Relaxed structures from a DFT study of interstitial H in amorphous In-Ga-Zn oxide (In:Ga:Zn = 1:3:6)

They can include metastable forms and reference structures, such as a clean host or a free molecule. Learned potentials proposed many of the starting structures, and made any amorphous part.

A periodic cell (Ga21HIn7O84Zn42, charge +1), relaxed in HSE06:
155
Lattice="12.4301 0 0 0 12.4301 0 0 0 12.4301" pbc="T T T"
O 0.639 4.427 0.196
Ga 8.195 9.556 0.161
Ga 3.681 8.801 0.334
Zn 5.613 11.479 0.319
Zn 6.268 6.849 0.437
Zn 3.335 1.494 0.46
H 12.237 4.536 0.674
Zn 5.142 4.127 0.872
O 3.514 5.251 0.894
O 7.529 11.121 0.919
O 5.089 9.772 1.022
Ga 8.759 0.022 1.145
O 4.488 0.239 1.4
Ga 2.004 4.37 1.444
Zn 11.288 8.631 1.407
O 9.408 9.081 1.425
Zn 10.923 2.259 1.465
O 11.56 6.531 1.462
Zn 9.675 5.75 1.633
O 0.648 9.979 1.716
O 10.594 0.107 1.793
O 2.478 2.667 1.762
O 2.76 8.187 1.779
O 9.656 3.753 2.053
O 7.86 1.195 2.174
O 5.706 6.353 2.167
Zn 5.958 1.08 2.32
O 5.869 3.091 2.314
Zn 7.896 3.143 2.54
O 12.247 2.825 2.739
Zn 0.133 11.629 2.661
O 1.734 0.235 2.753
In 3.595 6.52 2.787
O 1.685 5.404 2.923
Zn 5.235 9.466 2.877
Ga 1.383 1.969 3.136
Zn 0.208 6.821 3.081
Ga 1.909 9.327 3.108
Zn 3.57 12.208 3.122
O 8.5 6.531 3.221
O 11.217 8.301 3.433
In 9.112 8.644 3.467
Ga 6.498 7.143 3.589
O 3.506 10.322 3.639
Zn 10.703 3.448 3.727
Zn 10.164 0.041 3.751
O 7.05 8.96 3.769
O 4.636 7.867 4.012
O 4.992 0.849 4.121
O 1.627 7.762 4.138
In 5.231 3.207 4.292
O 0.72 10.374 4.283
O 7.407 3.716 4.43
O 4.144 4.963 4.436
O 12.077 0.4 4.532
O 9.798 1.829 4.453
O 9.774 10.73 4.531
O 2.233 2.621 4.619
Zn 2.211 4.517 4.621
O 10.548 4.765 5.097
In 8.479 5.432 5.078
In 11.396 9.412 5.178
Zn 3.923 9.259 5.252
Zn 8.126 2.174 5.385
O 6.699 6.605 5.352
Ga 0.851 11.801 5.443
O 7.464 0.361 5.671
O 9.409 8.224 5.688
Ga 5.674 0.564 5.851
Zn 11.05 1.403 5.854
O 0.993 5.154 5.942
Zn 1.446 7.038 5.946
Zn 4.96 5.942 5.977
Zn 7.274 8.518 5.958
Zn 8.676 11.347 6.062
O 5.363 2.375 6.241
O 2.114 0.272 6.348
Ga 11.843 4.424 6.35
Zn 2.183 2.182 6.469
O 12.188 7.984 6.573
O 5.383 8.973 6.56
O 2.683 9.66 6.78
O 12.243 10.848 6.752
O 12.121 2.64 6.889
O 3.266 6.524 6.879
O 8.66 5.843 7.117
O 10.032 0.234 7.162
O 8.437 2.798 7.184
In 10.337 7.119 7.245
O 7.853 10.031 7.237
O 5.055 11.976 7.265
Zn 3.12 11.489 7.429
Zn 0.911 9.348 7.527
O 3.112 3.464 7.595
Zn 3.969 8.215 7.625
O 5.584 5.008 7.651
Ga 5.021 3.283 7.801
Zn 6.001 10.304 7.849
O 11.141 5.155 7.922
Ga 8.772 1.301 8.134
Ga 11.314 11.684 8.138
Zn 9.203 4.222 8.205
Ga 2.874 5.228 8.211
Zn 7.069 6.042 8.389
Ga 11.838 2.212 8.702
O 1.338 6.184 8.751
O 7.526 0.345 8.967
O 12.418 0.497 8.964
In 8.61 9.318 9.036
O 6.931 7.854 9.074
O 10.479 10.437 9.073
Zn 5.228 0.144 9.242
O 10.049 2.296 9.221
O 10.015 7.782 9.224
O 5.166 2.23 9.341
O 3.17 11.902 9.347
Ga 12.339 5.215 9.377
O 3.475 8.28 9.404
O 0.756 9.064 9.384
O 0.366 3.453 9.622
O 8.308 5.126 9.705
O 5.532 10.142 9.797
O 3.501 4.846 9.909
Ga 1.816 7.665 9.868
Zn 3.527 10.139 10.043
Zn 11.388 9.064 10.104
Zn 1.564 0.132 10.255
Zn 3.478 3.005 10.396
Ga 5.965 8.465 10.525
Zn 9.653 6.39 10.612
O 11.517 5.976 10.748
Zn 7.868 11.95 10.651
O 8.505 10.177 10.881
Ga 6.097 2.04 11.047
Zn 9.54 2.181 11.109
O 6.012 0.196 11.169
O 2.185 1.763 11.223
O 7.722 2.824 11.384
Ga 7.691 4.688 11.4
Zn 0.571 2.804 11.477
Zn 3.605 5.989 11.453
O 1.89 7.033 11.552
O 0.39 11.684 11.595
O 4.679 7.651 11.684
O 9.29 0.331 11.809
O 2.648 9.96 11.79
O 6.042 5.165 11.916
O 7.19 8.198 11.938
Zn 11.214 0.065 11.996
O 11.294 2.085 12.025
O 4.684 2.677 12.004
O 11.966 8.824 11.956
Zn 0.115 6.727 12.199
O 8.905 5.729 12.294
Ga 0.888 10.066 12.283

A periodic cell (Ga21HIn7O84Zn42, charge -1), relaxed in r2SCAN:
155
Lattice="12.4301 0 0 0 12.4301 0 0 0 12.4301" pbc="T T T"
Ga 8.202 9.615 0.183
O 0.55 4.289 0.295
Zn 5.638 11.486 0.307
Ga 3.715 8.783 0.37
Zn 3.248 1.505 0.517
Zn 6.313 6.823 0.465
O 3.453 5.142 0.939
O 7.541 11.207 0.904
Ga 8.635 0.274 0.952
Zn 5.131 4.096 0.958
Zn 11.322 3.275 1.125
O 5.105 9.789 1.05
O 4.409 0.185 1.345
Zn 11.288 8.613 1.373
O 9.375 9.027 1.439
Ga 1.902 4.244 1.502
O 11.5 6.588 1.475
O 10.297 0.516 1.653
O 7.532 1.517 1.659
Zn 9.609 5.888 1.668
O 0.91 9.749 1.725
O 2.93 8.063 1.834
O 2.517 2.595 1.98
O 9.673 3.922 2.013
Zn 5.778 1.192 2.245
O 5.755 6.288 2.187
O 5.594 3.126 2.539
Zn 7.857 3.212 2.492
H 11.193 11.007 2.597
Zn 0.278 11.364 2.649
O 1.726 0.142 2.654
O 12.272 2.907 2.817
In 3.641 6.373 2.828
O 1.599 5.394 2.918
Zn 5.28 9.402 2.899
Zn 3.533 12.05 3.031
Zn 0.174 6.816 3.092
Ga 2.041 9.182 3.146
O 8.503 6.617 3.238
Ga 1.218 1.797 3.274
O 11.246 8.306 3.457
In 9.134 8.735 3.514
Zn 10.431 12.355 3.502
Ga 6.542 7.108 3.612
Zn 10.543 3.223 3.663
O 3.583 10.229 3.681
O 7.039 8.966 3.819
O 4.862 0.695 4.109
O 4.664 7.78 4.071
In 4.43 2.886 4.237
O 1.634 7.689 4.2
O 7.695 3.724 4.32
O 9.792 1.583 4.419
O 0.886 10.346 4.375
O 3.971 4.934 4.485
O 12.389 0.64 4.594
Zn 1.999 4.53 4.601
O 9.823 10.728 4.61
O 2.284 2.588 4.672
O 10.582 4.642 5.037
In 8.556 5.433 5.07
In 11.487 9.441 5.179
Zn 8.086 2.14 5.289
Zn 3.978 9.181 5.31
O 6.713 6.549 5.379
Ga 0.973 11.821 5.48
O 7.411 0.341 5.636
O 9.38 8.169 5.71
Ga 5.622 0.527 5.84
Zn 11.062 1.344 5.822
Zn 4.955 5.858 5.938
Zn 1.482 7.023 6.024
Zn 7.289 8.462 5.994
Zn 8.672 11.366 6.039
O 0.987 5.132 6.063
O 5.237 2.331 6.178
Ga 11.813 4.371 6.332
O 2.203 0.307 6.433
Zn 1.997 2.219 6.592
O 12.216 7.997 6.609
O 5.41 8.915 6.631
O 2.721 9.641 6.835
O 12.303 10.891 6.762
O 12.202 2.588 6.874
O 3.286 6.51 6.92
O 8.377 2.787 7.119
O 8.672 5.822 7.137
O 10.046 0.237 7.155
O 7.845 10.031 7.225
In 10.354 7.117 7.268
O 5.053 11.951 7.3
Zn 3.125 11.463 7.507
O 3.08 3.466 7.632
O 5.573 4.964 7.643
Zn 0.94 9.354 7.573
Zn 3.999 8.173 7.705
Ga 4.991 3.237 7.764
O 11.126 5.126 7.902
Zn 6.013 10.303 7.874
Ga 8.75 1.304 8.079
Ga 11.321 11.686 8.143
Zn 9.173 4.183 8.202
Ga 2.866 5.229 8.259
Zn 7.056 6.003 8.365
Ga 11.853 2.192 8.705
O 1.325 6.217 8.769
O 7.507 0.297 8.87
O 0.001 0.478 8.998
In 8.592 9.279 9.022
O 10.463 10.391 8.988
O 10.049 2.352 9.128
O 6.921 7.8 9.104
Zn 5.24 0.161 9.242
O 5.169 2.232 9.349
Ga 12.329 5.205 9.34
O 10.033 7.767 9.26
O 0.728 9.094 9.431
O 3.156 11.904 9.415
O 0.453 3.455 9.52
O 3.423 8.254 9.462
O 8.302 5.132 9.701
O 5.522 10.099 9.811
O 3.492 4.859 9.967
Ga 1.749 7.67 9.957
Zn 3.527 10.125 10.062
Zn 11.343 9.13 10.163
Zn 1.545 0.126 10.35
Zn 3.536 3.016 10.437
Zn 9.651 6.401 10.628
Ga 5.958 8.43 10.561
Zn 7.923 11.943 10.557
O 11.49 5.874 10.751
O 8.499 10.154 10.867
O 6.041 0.173 11.131
Ga 6.123 2.023 11.091
Zn 9.595 2.184 11.05
O 2.228 1.779 11.235
O 7.756 2.827 11.265
Zn 0.657 2.892 11.392
Ga 7.695 4.679 11.4
O 9.311 0.353 11.628
Zn 3.52 5.963 11.552
O 1.786 6.963 11.615
O 4.673 7.591 11.717
O 2.658 9.902 11.793
O 0.435 11.804 11.794
O 11.333 2.22 11.922
O 6.054 5.109 11.997
O 7.162 8.238 11.996
O 11.878 9.011 11.98
O 4.708 2.634 12.067
O 8.866 5.789 12.294
Zn 0.128 6.249 12.322
Ga 0.9 10.095 12.315
Zn 11.293 0.264 12.407

A periodic cell (Ga21HIn7O84Zn42, charge -1), relaxed in HSE06:
155
Lattice="12.4301 0 0 0 12.4301 0 0 0 12.4301" pbc="T T T"
Ga 8.191 9.616 0.191
O 0.551 4.293 0.295
Zn 5.631 11.493 0.313
Ga 3.718 8.781 0.367
Zn 3.253 1.51 0.514
Zn 6.299 6.814 0.454
O 3.46 5.145 0.932
O 7.531 11.21 0.892
Ga 8.63 0.267 0.956
Zn 5.124 4.082 0.952
O 5.097 9.79 1.048
Zn 11.341 3.275 1.136
O 4.419 0.197 1.355
Zn 11.26 8.619 1.364
Ga 1.91 4.259 1.491
O 11.5 6.603 1.468
O 9.356 9.045 1.458
O 10.291 0.453 1.654
O 7.542 1.509 1.679
Zn 9.61 5.883 1.658
O 0.934 9.76 1.734
O 2.947 8.059 1.835
O 2.497 2.604 1.955
O 9.685 3.921 2.012
O 5.751 6.311 2.189
Zn 5.786 1.197 2.27
O 5.584 3.127 2.549
Zn 7.878 3.204 2.499
H 11.214 10.983 2.649
O 1.742 0.156 2.678
Zn 0.307 11.364 2.672
O 12.276 2.906 2.833
In 3.657 6.372 2.819
O 1.617 5.407 2.904
Zn 5.276 9.389 2.894
Zn 3.546 12.056 3.041
Zn 0.177 6.826 3.077
Ga 2.059 9.178 3.142
O 8.498 6.611 3.236
Ga 1.233 1.81 3.269
O 11.233 8.309 3.457
In 9.132 8.718 3.527
Zn 10.425 12.345 3.515
Ga 6.545 7.106 3.614
Zn 10.544 3.231 3.669
O 3.591 10.228 3.681
O 7.041 8.956 3.816
O 4.87 0.706 4.126
O 4.657 7.776 4.072
O 1.618 7.702 4.193
In 4.448 2.893 4.251
O 7.714 3.72 4.323
O 9.803 1.584 4.422
O 0.907 10.348 4.399
O 3.978 4.931 4.473
O 12.393 0.638 4.605
Zn 2.008 4.532 4.581
O 9.828 10.706 4.633
O 2.304 2.593 4.661
O 10.567 4.643 5.044
In 8.549 5.436 5.064
In 11.51 9.452 5.15
Zn 8.107 2.139 5.301
Zn 3.98 9.183 5.312
O 6.707 6.536 5.37
Ga 0.968 11.826 5.494
O 7.413 0.337 5.632
O 9.346 8.135 5.697
Zn 11.067 1.339 5.828
Ga 5.633 0.536 5.85
Zn 4.947 5.858 5.933
O 0.969 5.134 6.023
Zn 1.465 7.018 6.011
Zn 7.282 8.455 5.992
Zn 8.67 11.361 6.05
O 5.242 2.338 6.183
Ga 11.806 4.378 6.326
O 2.195 0.31 6.441
Zn 2.003 2.224 6.579
O 12.192 8.008 6.588
O 5.406 8.911 6.636
O 2.718 9.641 6.841
O 12.298 10.896 6.769
O 12.192 2.601 6.875
O 3.278 6.508 6.916
O 8.382 2.776 7.13
O 8.669 5.818 7.127
O 10.051 0.241 7.166
In 10.337 7.124 7.25
O 7.852 10.022 7.239
O 5.06 11.954 7.3
Zn 3.131 11.47 7.502
O 3.08 3.472 7.629
O 5.562 4.969 7.649
Zn 0.925 9.354 7.562
Zn 3.98 8.173 7.702
Ga 4.988 3.243 7.766
O 11.128 5.145 7.887
Zn 6.016 10.298 7.871
Ga 8.759 1.303 8.092
Ga 11.319 11.686 8.149
Zn 9.168 4.186 8.19
Ga 2.879 5.233 8.259
Zn 7.056 6.008 8.365
Ga 11.848 2.194 8.699
O 1.33 6.205 8.763
O 7.52 0.302 8.879
O 12.424 0.485 8.996
In 8.601 9.285 9.028
O 10.458 10.41 9.013
O 10.052 2.351 9.132
O 6.938 7.805 9.117
O 10.028 7.775 9.233
Zn 5.213 0.157 9.252
O 5.168 2.233 9.343
Ga 12.327 5.209 9.323
O 0.72 9.073 9.417
O 3.151 11.889 9.415
O 0.426 3.46 9.523
O 3.41 8.245 9.459
O 8.298 5.126 9.696
O 5.514 10.089 9.807
Ga 1.742 7.661 9.948
O 3.493 4.86 9.963
Zn 3.523 10.11 10.067
Zn 11.35 9.13 10.161
Zn 1.543 0.131 10.352
Zn 3.542 3.015 10.434
Zn 9.651 6.39 10.601
Ga 5.975 8.439 10.566
Zn 7.914 11.939 10.567
O 11.496 5.899 10.724
O 8.476 10.143 10.868
O 6.031 0.178 11.126
Ga 6.126 2.022 11.077
Zn 9.597 2.175 11.051
O 2.223 1.788 11.231
O 7.753 2.827 11.262
Zn 0.644 2.893 11.391
Ga 7.703 4.675 11.396
Zn 3.516 5.974 11.543
O 9.3 0.353 11.635
O 1.779 6.958 11.603
O 4.676 7.599 11.706
O 2.653 9.889 11.796
O 0.441 11.803 11.804
O 11.33 2.214 11.94
O 6.072 5.096 12.008
O 7.155 8.242 12.011
O 11.875 9.034 11.987
O 4.715 2.629 12.056
O 8.879 5.779 12.278
Zn 0.119 6.244 12.31
Ga 0.904 10.099 12.329
Zn 11.283 0.255 12.401

A periodic cell (Ga21HIn7O84Zn42, charge -1), relaxed in r2SCAN:
155
Lattice="12.4301 0 0 0 12.4301 0 0 0 12.4301" pbc="T T T"
Ga 8.216 9.579 0.191
O 0.469 4.336 0.253
Ga 3.721 8.752 0.344
Zn 3.241 1.486 0.428
Zn 6.32 6.844 0.385
Zn 5.592 11.48 0.434
O 3.414 5.145 0.906
Zn 11.294 3.411 1.047
Zn 5.117 4.197 0.966
O 5.095 9.751 1.077
O 7.524 11.096 1.073
Ga 8.52 0.186 1.156
O 7.169 1.496 1.236
Zn 11.315 8.673 1.337
O 4.328 0.236 1.418
Ga 1.865 4.287 1.422
O 11.478 6.609 1.445
O 9.37 8.911 1.416
Zn 9.594 5.925 1.576
O 0.86 9.738 1.637
O 11.082 11.666 1.703
O 2.232 2.528 1.778
O 2.901 8.07 1.813
O 9.658 3.936 2.029
O 5.631 6.375 2.096
Zn 7.919 3.125 2.324
H 10.159 1.401 2.395
Zn 0.382 11.445 2.419
Zn 5.58 1.349 2.487
O 5.846 3.296 2.526
O 11.828 2.409 2.634
O 9.307 0.988 2.667
In 3.529 6.4 2.84
O 1.53 5.316 2.917
Zn 5.247 9.401 2.933
Ga 1.087 1.905 3.134
O 8.432 6.596 3.11
Zn 0.086 6.727 3.122
Ga 1.968 9.169 3.098
O 1.695 0.159 3.245
Zn 3.561 12.083 3.191
Ga 6.503 7.054 3.535
O 11.218 8.281 3.473
In 9.116 8.658 3.481
Zn 10.419 11.953 3.517
O 3.533 10.18 3.641
Zn 10.513 3.28 3.816
O 6.986 8.883 3.846
O 5.134 0.371 4.085
O 1.591 7.663 4.155
O 4.618 7.708 4.2
O 0.818 10.333 4.23
O 7.889 3.661 4.292
O 3.971 4.976 4.435
In 5.788 3.923 4.519
O 11.836 0.303 4.629
Zn 2.125 4.467 4.649
O 9.752 10.512 4.632
O 1.503 2.702 4.693
O 10.758 4.958 4.901
In 8.692 5.591 5.002
O 6.539 5.954 5.032
In 11.58 9.44 5.157
Ga 0.944 11.923 5.219
Zn 3.941 9.241 5.309
Zn 8.618 2.229 5.385
O 7.639 0.51 5.614
O 9.104 7.886 5.606
Zn 10.902 1.58 5.663
Ga 5.816 0.663 5.761
Zn 4.744 6.235 5.881
Zn 7.298 8.66 5.95
O 5.405 2.489 6.011
Zn 1.395 7.059 6.01
O 1.036 5.181 6.075
Zn 8.756 11.448 6.091
O 2.154 0.347 6.264
Ga 11.867 4.393 6.276
Zn 1.905 2.248 6.509
O 12.133 8.021 6.623
O 5.458 8.925 6.596
O 12.375 10.884 6.685
O 2.796 9.748 6.835
O 12.16 2.615 6.887
O 3.177 6.666 6.953
O 10.056 0.274 7.137
O 8.615 5.761 7.097
O 8.235 2.789 7.248
O 7.871 10.111 7.22
O 5.178 12.113 7.245
In 10.289 7.093 7.258
O 3.041 3.549 7.418
Zn 3.196 11.676 7.416
O 5.452 5.088 7.516
Ga 4.935 3.312 7.618
Zn 1.007 9.454 7.554
Zn 3.996 8.296 7.723
Zn 5.997 10.412 7.838
O 11.103 5.122 7.856
Ga 11.372 11.694 8.036
Ga 8.774 1.3 8.12
Zn 9.148 4.178 8.211
Ga 2.833 5.236 8.207
Zn 6.985 5.999 8.296
Ga 11.835 2.189 8.684
O 1.307 6.211 8.79
O 10.475 10.412 8.901
O 7.627 0.207 8.969
O 0.005 0.482 8.955
O 5.097 2.29 9.116
O 6.924 7.811 9.061
In 8.561 9.352 9.051
Zn 5.614 0.447 9.199
O 10.041 2.309 9.196
O 9.975 7.8 9.214
Ga 12.292 5.206 9.321
O 3.112 11.91 9.321
O 0.749 9.093 9.385
O 3.467 8.299 9.488
O 0.381 3.459 9.552
O 8.246 5.158 9.655
O 5.568 10.123 9.766
O 3.478 4.822 9.911
Ga 1.778 7.682 9.924
Zn 3.568 10.22 10.03
Zn 11.345 9.14 10.075
Zn 1.577 0.161 10.263
Zn 3.783 2.964 10.393
Ga 5.902 8.424 10.484
Zn 9.592 6.437 10.58
O 11.433 5.913 10.709
Zn 8.022 11.965 10.714
O 8.661 10.191 10.934
Zn 9.673 2.151 11.132
O 2.302 1.821 11.164
O 6.145 0.152 11.263
O 7.863 2.831 11.339
Ga 7.666 4.665 11.334
Zn 0.699 2.864 11.392
Zn 3.509 5.94 11.473
O 1.796 6.979 11.592
O 4.672 7.565 11.689
O 0.544 11.782 11.719
O 2.706 9.895 11.766
Ga 6.418 1.849 11.943
O 7.141 8.282 11.916
O 11.899 8.95 11.893
O 9.357 0.356 11.956
O 11.4 2.107 11.997
O 6.042 5.118 11.956
O 4.785 2.627 12.154
O 8.816 5.805 12.243
Ga 0.92 10.048 12.195
Zn 0.089 6.34 12.257
Zn 11.365 0.139 12.42

A periodic cell (Ga21HIn7O84Zn42, charge -1), relaxed in HSE06:
155
Lattice="12.4301 0 0 0 12.4301 0 0 0 12.4301" pbc="T T T"
Zn 11.366 0.134 0.004
Ga 8.21 9.579 0.198
O 0.477 4.332 0.261
Ga 3.727 8.752 0.345
Zn 3.241 1.493 0.422
Zn 6.305 6.837 0.378
Zn 5.591 11.488 0.438
O 3.424 5.145 0.902
Zn 5.114 4.184 0.955
Zn 11.311 3.39 1.06
O 5.091 9.755 1.076
O 7.523 11.103 1.059
Ga 8.511 0.19 1.154
O 7.169 1.5 1.242
Zn 11.293 8.675 1.332
O 4.33 0.242 1.417
Ga 1.876 4.293 1.42
O 11.481 6.619 1.445
O 9.354 8.928 1.437
Zn 9.599 5.916 1.575
O 0.879 9.739 1.648
O 11.095 11.672 1.721
O 2.236 2.537 1.771
O 2.924 8.071 1.822
O 9.661 3.928 2.022
O 5.634 6.4 2.103
Zn 7.918 3.128 2.332
H 10.146 1.386 2.402
Zn 0.393 11.439 2.433
Zn 5.572 1.355 2.489
O 5.843 3.299 2.528
O 9.3 0.971 2.667
O 11.851 2.42 2.653
In 3.55 6.399 2.83
O 1.557 5.335 2.903
Zn 5.234 9.373 2.927
Ga 1.107 1.907 3.135
O 8.438 6.59 3.12
Zn 0.099 6.747 3.108
Ga 1.979 9.169 3.1
O 1.702 0.163 3.244
Zn 3.566 12.08 3.193
Ga 6.519 7.048 3.54
O 11.21 8.294 3.473
In 9.118 8.646 3.495
Zn 10.415 11.943 3.524
O 3.537 10.178 3.646
Zn 10.507 3.285 3.809
O 6.992 8.87 3.85
O 5.124 0.39 4.095
O 1.576 7.679 4.154
O 4.617 7.706 4.202
O 0.825 10.337 4.241
O 7.877 3.665 4.293
O 3.98 4.98 4.421
In 5.784 3.926 4.509
O 11.839 0.29 4.63
Zn 2.125 4.477 4.632
O 9.756 10.499 4.643
O 1.557 2.698 4.681
O 10.732 4.953 4.913
In 8.682 5.585 5.008
O 6.538 5.944 5.025
In 11.59 9.443 5.146
Ga 0.94 11.921 5.227
Zn 3.938 9.24 5.314
Zn 8.599 2.224 5.386
O 7.627 0.501 5.615
O 9.096 7.875 5.609
Zn 10.913 1.571 5.664
Ga 5.811 0.672 5.764
Zn 4.735 6.237 5.868
Zn 7.292 8.669 5.947
O 5.417 2.505 6.008
O 1.012 5.183 6.037
Zn 1.381 7.053 6.005
Zn 8.749 11.444 6.096
O 2.143 0.346 6.27
Ga 11.854 4.396 6.271
Zn 1.91 2.253 6.501
O 12.116 8.024 6.607
O 5.449 8.916 6.606
O 12.362 10.881 6.689
O 2.789 9.744 6.835
O 12.163 2.626 6.884
O 3.169 6.662 6.947
O 10.056 0.271 7.138
O 8.614 5.766 7.094
In 10.283 7.094 7.244
O 7.867 10.106 7.232
O 8.24 2.782 7.252
O 5.184 12.121 7.253
O 3.044 3.561 7.415
Zn 3.193 11.682 7.42
O 5.444 5.104 7.522
Ga 4.933 3.33 7.606
Zn 0.997 9.462 7.555
Zn 3.969 8.293 7.724
O 11.103 5.133 7.847
Zn 5.987 10.401 7.841
Ga 11.364 11.692 8.038
Ga 8.796 1.305 8.119
Zn 9.139 4.183 8.202
Ga 2.853 5.244 8.212
Zn 6.986 6.008 8.305
Ga 11.834 2.192 8.675
O 1.315 6.195 8.786
O 10.466 10.427 8.921
O 7.66 0.217 8.978
O 12.414 0.486 8.954
In 8.57 9.35 9.049
O 5.095 2.302 9.095
O 6.941 7.82 9.079
Zn 5.682 0.49 9.172
O 10.048 2.31 9.194
O 9.974 7.804 9.189
Ga 12.294 5.205 9.305
O 3.046 11.864 9.313
O 0.734 9.067 9.375
O 3.447 8.281 9.488
O 0.363 3.46 9.553
O 8.244 5.152 9.657
O 5.55 10.111 9.767
O 3.488 4.824 9.911
Ga 1.765 7.67 9.921
Zn 3.553 10.201 10.035
Zn 11.346 9.142 10.076
Zn 1.556 0.16 10.267
Zn 3.786 2.96 10.384
Ga 5.918 8.434 10.495
Zn 9.6 6.427 10.557
O 11.444 5.926 10.686
Zn 8.025 11.954 10.724
O 8.639 10.172 10.931
Zn 9.68 2.136 11.127
O 2.298 1.825 11.158
O 6.16 0.164 11.26
Ga 7.687 4.663 11.341
O 7.874 2.832 11.354
Zn 0.693 2.867 11.389
Zn 3.501 5.951 11.468
O 1.785 6.969 11.585
O 4.675 7.572 11.682
O 0.547 11.78 11.738
O 2.698 9.877 11.774
Ga 6.43 1.851 11.948
O 7.132 8.286 11.936
O 11.893 8.975 11.902
O 9.357 0.352 11.963
O 11.4 2.102 12.005
O 6.07 5.106 11.973
O 4.794 2.62 12.145
O 8.839 5.801 12.233
Ga 0.922 10.05 12.213
Zn 0.08 6.322 12.252

A periodic cell (Ga21In7O84Zn42), relaxed in r2SCAN:
154
Lattice="12.4301 0 0 0 12.4301 0 0 0 12.4301" pbc="T T T"
O 0.542 4.329 0.17
Ga 8.19 9.445 0.155
Zn 3.311 1.435 0.444
Zn 6.229 6.809 0.378
Ga 3.637 8.736 0.352
Zn 5.657 11.367 0.404
Zn 5.06 4.126 0.913
O 3.422 5.174 0.89
Zn 11.346 3.412 0.954
O 7.562 10.982 1.019
O 5.051 9.682 1.086
Ga 8.753 12.363 1.084
Zn 11.268 8.555 1.324
O 4.47 0.182 1.368
O 7.478 1.307 1.427
Ga 1.88 4.278 1.398
O 11.461 6.531 1.433
O 9.339 8.814 1.408
Zn 9.548 5.9 1.56
O 0.583 9.838 1.709
O 2.472 2.602 1.779
O 2.712 8.088 1.779
O 10.487 12.123 1.802
O 9.661 3.891 1.896
O 5.6 6.336 2.103
Zn 7.937 3.134 2.282
O 5.877 3.173 2.413
Zn 5.692 1.207 2.52
O 12.131 2.673 2.565
Zn 0.09 11.517 2.59
O 1.684 0.128 2.654
In 3.479 6.431 2.801
O 1.532 5.329 2.878
Zn 5.181 9.362 2.946
Ga 1.262 1.862 3.034
Zn 3.49 12.028 3.038
O 8.412 6.536 3.138
Zn 0.102 6.717 3.08
Ga 1.848 9.208 3.083
Ga 6.472 7.023 3.534
O 11.163 8.215 3.477
In 9.071 8.624 3.481
Zn 10.595 3.222 3.557
O 3.44 10.166 3.614
Zn 10.209 12.258 3.733
O 6.96 8.848 3.852
O 4.997 0.317 4.08
O 4.572 7.721 4.143
O 7.781 3.638 4.236
O 1.53 7.684 4.151
O 9.738 1.614 4.317
O 0.756 10.338 4.26
In 5.68 3.878 4.384
O 3.923 4.971 4.395
O 12.062 0.294 4.484
O 1.772 2.543 4.631
Zn 2.071 4.392 4.561
O 9.738 10.567 4.619
O 10.56 4.598 4.951
In 8.609 5.484 5.011
O 6.471 5.919 5.026
In 11.495 9.39 5.146
Zn 8.146 2.094 5.335
Zn 3.846 9.216 5.28
Ga 0.907 11.785 5.41
O 9.086 7.911 5.619
O 7.448 0.325 5.669
Zn 11.048 1.368 5.74
Ga 5.633 0.558 5.772
O 0.931 5.138 5.921
Zn 4.702 6.165 5.88
Zn 7.228 8.62 5.942
O 5.417 2.45 5.963
Zn 1.361 7.003 5.979
Zn 8.671 11.351 6.128
O 2.155 0.274 6.307
Ga 11.801 4.351 6.271
Zn 2.009 2.186 6.466
O 12.087 7.975 6.602
O 5.373 8.906 6.569
O 12.288 10.837 6.723
O 12.075 2.567 6.844
O 2.694 9.707 6.81
O 3.132 6.611 6.93
O 10.041 0.218 7.099
O 8.382 2.748 7.133
O 8.564 5.747 7.093
In 10.235 7.082 7.254
O 7.787 10.039 7.253
O 5.085 12.07 7.314
O 3.028 3.526 7.393
O 5.39 5.057 7.538
Zn 3.139 11.586 7.504
Ga 4.915 3.271 7.569
Zn 0.929 9.354 7.553
Zn 3.919 8.261 7.693
O 11.079 5.114 7.838
Zn 5.913 10.354 7.852
Ga 8.799 1.282 8.094
Ga 11.305 11.642 8.099
Zn 9.148 4.165 8.189
Ga 2.856 5.196 8.232
Zn 6.936 5.941 8.315
Ga 11.817 2.163 8.677
O 1.304 6.171 8.766
O 7.659 0.188 8.935
O 10.394 10.338 8.885
O 12.371 0.447 8.974
O 6.825 7.755 9.046
O 5.111 2.253 9.061
In 8.475 9.242 9.058
Zn 5.699 0.452 9.215
O 10.023 2.311 9.177
O 9.924 7.732 9.222
Ga 12.283 5.179 9.297
O 0.666 9.036 9.38
O 2.982 11.836 9.374
O 0.408 3.432 9.473
O 3.421 8.28 9.472
O 8.201 5.069 9.651
O 5.511 10.097 9.79
O 3.458 4.749 9.932
Ga 1.73 7.657 9.913
Zn 11.269 9.096 10.092
Zn 3.506 10.181 10.079
Zn 1.518 0.146 10.329
Zn 3.877 2.903 10.416
Ga 5.805 8.375 10.469
Zn 9.564 6.362 10.576
Zn 8.075 11.869 10.646
O 11.402 5.832 10.697
O 8.676 10.088 10.924
Zn 9.662 2.181 11.116
O 2.349 1.782 11.179
O 6.256 0.099 11.284
Zn 0.78 2.877 11.32
Ga 7.609 4.642 11.35
O 7.893 2.826 11.51
Zn 3.467 5.91 11.458
O 1.76 6.958 11.573
O 4.585 7.556 11.694
O 9.391 0.324 11.811
O 2.604 9.893 11.811
O 0.446 11.775 11.767
O 11.431 2.147 11.899
O 5.968 5.102 11.914
O 7.072 8.21 11.872
O 11.848 8.919 11.899
Ga 6.552 1.719 12.112
O 4.906 2.517 12.15
O 8.755 5.809 12.235
Zn 0.072 6.295 12.231
Zn 11.333 0.228 12.344
Ga 0.828 10.052 12.262
